Relaxed structures: Rb2PoCl6

Films of Rb2PoCl6 with (101) faces were cut to different thicknesses. Each has the bulk's composition, and bare surfaces. Indices refer to the conventional cell of the ordered crystal (I4/m). The in-plane lattice was held at the bulk's, and all atoms relaxed.

Rb2PoCl6 (I4/m), relaxed in HSE06 (VASP):
{"group": "I4/m", "cell": {"a": 7.429, "c": 10.808}, "sites": [["Cl", "4e", 0, 0, 0.2404], ["Cl", "8h", 0.201, 0.2856, 0], ["Po", "2a", 0, 0, 0], ["Rb", "4d", 0, 0.5, 0.25]]}

Rb2PoCl6 (I4/m), relaxed in PBEsol (VASP):
{"group": "I4/m", "cell": {"a": 7.233, "c": 10.596}, "sites": [["Cl", "4e", 0, 0, 0.2456], ["Cl", "8h", 0.2074, 0.7085, 0.5], ["Po", "2a", 0, 0, 0], ["Rb", "4d", 0, 0.5, 0.25]]}

The (101) surface of Rb2PoCl6 (I4/m), 6.0 Å film, relaxed in HSE06 (VASP):
9
Lattice="7.4251 0 0 -3.7126 6.5783 0 0 0 16.494" pbc="T T F"
Cl 4.084 0.281 6.773
Cl 1.673 3.106 6.8
Cl -2.113 3.8 6.756
Rb 0.021 0.183 7.137
Po 3.713 2.395 8.247
Rb -0.021 4.606 9.357
Cl 2.113 0.989 9.738
Cl 5.752 1.684 9.694
Cl 3.341 4.508 9.721

The (101) surface of Rb2PoCl6 (I4/m), 6.0 Å film, relaxed in PBEsol (VASP):
9
Lattice="7.2328 0 0 -3.6164 6.4146 0 0 0 16.494" pbc="T T F"
Cl -1.971 3.684 6.75
Cl 3.919 0.202 6.78
Cl 1.603 3.108 6.792
Rb 0.025 0.177 7.115
Po 3.616 2.335 8.247
Rb -0.025 4.493 9.379
Cl 1.971 0.986 9.744
Cl 5.63 1.562 9.702
Cl 3.314 4.468 9.714

The (101) surface of Rb2PoCl6 (I4/m), 6.0 Å film, relaxed in r2SCAN (VASP):
9
Lattice="7.2925 0 0 -3.6463 6.4406 0 0 0 16.494" pbc="T T F"
Cl -1.961 3.653 6.746
Cl 3.899 0.202 6.772
Cl 1.65 3.171 6.784
Rb 0.022 0.18 7.061
Po 3.646 2.345 8.247
Rb -0.022 4.509 9.433
Cl 1.961 1.036 9.748
Cl 5.642 1.518 9.71
Cl 3.393 4.487 9.722

The (101) surface of Rb2PoCl6 (I4/m), 11.9 Å film, relaxed in HSE06 (VASP):
18
Lattice="7.4251 0 0 -3.7126 6.5783 0 0 0 22.4681" pbc="T T F"
Cl 4.062 0.353 6.733
Cl -2.096 3.898 6.704
Cl 1.645 3.228 6.77
Rb 0.02 0.275 7.14
Po 3.708 2.494 8.138
Cl 2.123 1.141 9.721
Cl 5.701 1.77 9.669
Cl 3.379 4.573 9.693
Rb -0.019 4.704 9.733
Rb 3.732 2.481 12.736
Cl 1.59 6.043 12.747
Cl 0.333 2.611 12.775
Cl -1.988 5.414 12.8
Po 0.005 4.69 14.33
Rb -0.02 0.331 15.328
Cl 3.363 0.253 15.735
Cl 2.067 3.956 15.698
Cl -1.617 3.286 15.764

The (101) surface of Rb2PoCl6 (I4/m), 11.9 Å film, relaxed in PBEsol (VASP):
18
Lattice="7.2328 0 0 -3.6164 6.4146 0 0 0 22.4681" pbc="T T F"
Cl 3.901 0.252 6.815
Cl 1.562 3.211 6.843
Cl -1.962 3.778 6.762
Rb 0.022 0.256 7.192
Po 3.613 2.419 8.206
Cl 5.582 1.643 9.739
Cl 1.997 1.123 9.803
Cl 3.352 4.507 9.761
Rb -0.019 4.579 9.766
Rb 3.635 2.426 12.702
Cl 0.264 2.499 12.707
Cl -1.966 5.362 12.729
Cl 1.619 5.882 12.665
Po 0.004 4.586 14.262
Rb -0.022 0.335 15.276
Cl 2.054 3.794 15.625
Cl 3.332 0.339 15.653
Cl -1.655 3.228 15.706

The (101) surface of Rb2PoCl6 (I4/m), 11.9 Å film, relaxed in r2SCAN (VASP):
18
Lattice="7.2925 0 0 -3.6463 6.4406 0 0 0 22.4681" pbc="T T F"
Cl -1.949 3.735 6.726
Cl 3.876 0.254 6.773
Cl 1.621 3.276 6.797
Rb 0.02 0.257 7.103
Po 3.643 2.426 8.18
Cl 5.6 1.597 9.713
Cl 3.429 4.528 9.736
Cl 1.983 1.167 9.771
Rb -0.017 4.593 9.757
Rb 3.663 2.441 12.711
Cl 0.217 2.506 12.732
Cl 1.663 5.866 12.697
Cl -1.953 5.437 12.756
Po 0.003 4.608 14.288
Rb -0.02 0.336 15.366
Cl 3.417 0.339 15.695
Cl -1.697 3.298 15.742
Cl 2.025 3.758 15.671

The (101) surface of Rb2PoCl6 (I4/m), 17.9 Å film, relaxed in HSE06 (VASP):
27
Lattice="7.4251 0 0 -3.7126 6.5783 0 0 0 28.4421" pbc="T T F"
Cl -2.104 3.875 6.613
Cl 4.04 0.332 6.684
Cl 1.64 3.235 6.744
Rb 0.03 0.264 7.071
Po 3.722 2.488 8.085
Cl 5.737 1.764 9.568
Cl 3.443 4.568 9.638
Rb -0.006 4.699 9.608
Cl 2.144 1.158 9.695
Cl 1.454 6.039 12.477
Rb 3.665 2.53 12.675
Cl 0.123 2.625 12.786
Cl -2.14 5.535 12.955
Po 0 4.789 14.221
Cl 2.14 4.044 15.487
Cl 3.59 0.375 15.656
Rb 0.048 0.47 15.767
Cl -1.454 3.54 15.965
Cl 1.569 1.843 18.748
Rb 0.006 4.88 18.834
Cl 3.982 5.011 18.804
Cl 5.4 1.236 18.874
Po -0.009 0.513 20.357
Rb 3.682 2.737 21.371
Cl -1.64 6.344 21.698
Cl -0.327 2.668 21.758
Cl 2.104 5.704 21.829

The (101) surface of Rb2PoCl6 (I4/m), 17.9 Å film, relaxed in PBEsol (VASP):
27
Lattice="7.2328 0 0 -3.6164 6.4146 0 0 0 28.4421" pbc="T T F"
Cl -1.977 3.737 6.711
Cl 3.876 0.221 6.809
Cl 1.555 3.198 6.86
Rb 0.034 0.226 7.168
Po 3.623 2.395 8.198
Cl 5.621 1.62 9.683
Rb -0.011 4.556 9.712
Cl 2.015 1.122 9.824
Cl 3.411 4.488 9.754
Cl 1.496 5.881 12.48
Rb 3.579 2.465 12.692
Cl 0.066 2.506 12.776
Cl -2.116 5.473 12.942
Po 0 4.67 14.221
Cl 2.116 3.867 15.5
Cl 3.55 0.42 15.666
Rb 0.038 0.46 15.75
Cl -1.496 3.459 15.962
Cl 1.601 1.804 18.618
Rb 0.011 4.784 18.73
Cl 3.822 4.853 18.688
Cl 5.228 1.306 18.759
Po -0.007 0.531 20.244
Rb 3.582 2.7 21.274
Cl -0.26 2.705 21.634
Cl -1.555 6.142 21.582
Cl 1.977 5.604 21.731

The (101) surface of Rb2PoCl6 (I4/m), 17.9 Å film, relaxed in r2SCAN (VASP):
27
Lattice="7.2925 0 0 -3.6463 6.4406 0 0 0 28.4421" pbc="T T F"
Cl -1.957 3.732 6.668
Cl 3.857 0.261 6.752
Cl 1.618 3.3 6.787
Rb 0.031 0.272 7.068
Po 3.652 2.441 8.153
Cl 5.624 1.608 9.656
Cl 3.473 4.549 9.706
Rb -0.013 4.607 9.709
Cl 1.996 1.199 9.769
Cl 1.595 5.896 12.555
Rb 3.622 2.495 12.692
Cl 0.093 2.532 12.756
Cl -2.051 5.537 12.859
Po 0 4.689 14.221
Cl 2.051 3.842 15.583
Cl 3.553 0.406 15.686
Rb 0.024 0.443 15.75
Cl -1.595 3.482 15.887
Cl 1.65 1.739 18.673
Rb 0.013 4.771 18.734
Cl 3.82 4.83 18.736
Cl 5.315 1.33 18.786
Po -0.006 0.497 20.289
Rb 3.615 2.666 21.374
Cl -0.21 2.676 21.69
Cl -1.618 6.078 21.655
Cl 1.957 5.646 21.774
